Relaxed structures: Y4Ir4Ga

One point defect at a time was put into Y4Ir4Ga: Y vacancy (7-fold site); Ga-on-Ir antisite (9-fold site); Ir vacancy (10-fold site). The perfect cell has 27 atoms. Its lattice was held, and the atoms relaxed.

A neutral Y vacancy (7-fold site) in Y4Ir4Ga (C2/m), 27-atom cell, relaxed in r2SCAN:
26
Lattice="5.2015 -6.1272 -0.0044 5.2015 6.1272 -0.0044 -3.3783 0 8.8702" pbc="T T T"
Ir 4.233 -4.008 1.179
Ir 4.336 0 1.152
Ir 4.233 4.008 1.179
Y 2.018 -1.985 1.507
Y 7.396 0 1.493
Y 2.018 1.985 1.507
Ir 2.769 -4.013 3.366
Y 5.056 -2.059 3.425
Ir 3.084 0 3.362
Y 5.056 2.059 3.425
Ir 2.769 4.013 3.366
Y 1.962 -1.976 5.363
Y 7.287 0 5.372
Y 1.962 1.976 5.363
Ir 4.149 -4.037 5.532
Ir 4.149 4.037 5.532
Ir 4.32 0 5.558
Y 4.931 -2.084 7.414
Y -0.28 0 7.424
Y 4.931 2.084 7.414
Ir 2.743 0 7.621
Ir 2.702 -4.092 7.684
Ir 2.702 4.092 7.684
Ga 1.841 -2.029 8.862
Ga 6.935 0 8.854
Ga 1.841 2.029 8.862

A neutral Y vacancy (7-fold site) in Y4Ir4Ga (C2/m), 27-atom cell, relaxed in PBEsol:
26
Lattice="5.15 -6.0832 -0.0002 5.15 6.0832 -0.0002 -3.3377 0 8.8014" pbc="T T T"
Ga 10.209 0 0.002
Ir 4.193 -3.982 1.179
Ir 4.298 0 1.16
Ir 4.193 3.982 1.179
Y 1.99 -1.97 1.497
Y 7.306 0 1.482
Y 1.99 1.97 1.497
Ir 2.744 -3.992 3.343
Ir 3.007 0 3.342
Ir 2.744 3.992 3.343
Y 5.006 -2.034 3.404
Y 5.006 2.034 3.404
Y 1.948 -1.97 5.329
Y 7.214 0 5.344
Y 1.948 1.97 5.329
Ir 4.136 -4.015 5.484
Ir 4.288 0 5.51
Ir 4.136 4.015 5.484
Y 4.892 -2.067 7.364
Y -0.264 0 7.371
Y 4.892 2.067 7.364
Ir 2.687 -4.067 7.619
Ir 2.727 0 7.569
Ir 2.687 4.067 7.619
Ga 1.833 -2.018 8.796
Ga 1.833 2.018 8.796

A neutral Ga-on-Ir antisite (9-fold site) in Y4Ir4Ga (C2/m), 27-atom cell, relaxed in r2SCAN:
27
Lattice="5.2015 -6.1272 -0.0044 5.2015 6.1272 -0.0044 -3.3783 0 8.8702" pbc="T T T"
Ga 5.191 -2.053 0.006
Ga 5.191 2.053 0.006
Ir 4.315 -4.116 1.185
Ir 4.283 0 1.235
Ir 4.315 4.116 1.185
Y 2.118 -2.1 1.406
Y 7.289 0 1.447
Y 2.118 2.1 1.406
Ir 2.767 -4.078 3.369
Y 5.027 -2.062 3.407
Y -0.27 0 3.418
Ga 2.833 0 3.358
Y 5.027 2.062 3.407
Ir 2.767 4.078 3.369
Y 7.181 0 5.431
Ir 4.266 -4.101 5.52
Y 2.011 -2.083 5.479
Ir 4.248 0 5.5
Y 2.011 2.083 5.479
Ir 4.266 4.101 5.52
Y 4.931 -2.039 7.406
Y -0.257 0 7.416
Y 4.931 2.039 7.406
Ir 2.717 -4.084 7.652
Ir 2.694 0 7.668
Ir 2.717 4.084 7.652
Ga -3.362 0 8.867

A neutral Ga-on-Ir antisite (9-fold site) in Y4Ir4Ga (C2/m), 27-atom cell, relaxed in PBEsol:
27
Lattice="5.15 -6.0832 -0.0002 5.15 6.0832 -0.0002 -3.3377 0 8.8014" pbc="T T T"
Ga 5.136 -2.037 0.009
Ga 5.136 2.037 0.009
Ir 4.266 -4.085 1.187
Ir 4.244 0 1.242
Ir 4.266 4.085 1.187
Y 2.09 -2.076 1.392
Y 7.207 0 1.438
Y 2.09 2.076 1.392
Ir 2.732 -4.042 3.345
Ga 2.796 0 3.341
Ir 2.732 4.042 3.345
Y 4.983 -2.051 3.388
Y -0.266 0 3.394
Y 4.983 2.051 3.388
Y 1.996 -2.068 5.443
Y 7.123 0 5.397
Y 1.996 2.068 5.443
Ir 4.242 -4.071 5.478
Ir 4.227 0 5.451
Ir 4.242 4.071 5.478
Y 4.891 -2.021 7.358
Y -0.244 0 7.363
Y 4.891 2.021 7.358
Ir 2.699 -4.052 7.593
Ir 2.673 0 7.602
Ir 2.699 4.052 7.593
Ga -3.32 0 8.799

A neutral Ir vacancy (10-fold site) in Y4Ir4Ga (C2/m), 27-atom cell, relaxed in r2SCAN:
26
Lattice="5.2015 -6.1272 -0.0044 5.2015 6.1272 -0.0044 -3.3783 0 8.8702" pbc="T T T"
Ga -0.001 0 0.071
Ir 4.31 -4.005 1.186
Ir 4.31 4.005 1.186
Y 7.358 0 1.432
Y 2.06 -2.045 1.486
Y 2.06 2.045 1.486
Ir 2.729 -4.09 3.353
Y -0.201 0 3.426
Ir 2.7 0 3.359
Ir 2.729 4.09 3.353
Y 4.991 -2.062 3.461
Y 4.991 2.062 3.461
Y 2.002 -2.044 5.407
Y 7.175 0 5.417
Y 2.002 2.044 5.407
Ir 4.253 -4.098 5.508
Ir 4.257 0 5.506
Ir 4.253 4.098 5.508
Y 4.946 -2.06 7.408
Y -0.22 0 7.392
Y 4.946 2.06 7.408
Ir 2.763 -4.162 7.661
Ir 2.695 0 7.71
Ir 2.763 4.162 7.661
Ga 1.885 -2.068 8.805
Ga 1.885 2.068 8.805

A neutral Ir vacancy (10-fold site) in Y4Ir4Ga (C2/m), 27-atom cell, relaxed in PBEsol:
26
Lattice="5.15 -6.0832 -0.0002 5.15 6.0832 -0.0002 -3.3377 0 8.8014" pbc="T T T"
Ga -0.005 0 0.066
Ir 4.264 -3.983 1.19
Ir 4.264 3.983 1.19
Y 7.273 0 1.424
Y 2.038 -2.03 1.471
Y 2.038 2.03 1.471
Ir 2.698 -4.061 3.329
Ir 2.683 0 3.319
Ir 2.698 4.061 3.329
Y 4.946 -2.045 3.438
Y -0.194 0 3.402
Y 4.946 2.045 3.438
Y 1.99 -2.024 5.367
Y 7.119 0 5.387
Y 1.99 2.024 5.367
Ir 4.224 -4.07 5.469
Ir 4.237 0 5.459
Ir 4.224 4.07 5.469
Y -0.214 0 7.346
Y 4.91 -2.046 7.356
Y 4.91 2.046 7.356
Ir 2.735 -4.116 7.606
Ir 2.688 0 7.63
Ir 2.735 4.116 7.606
Ga 1.856 -2.029 8.764
Ga 1.856 2.029 8.764
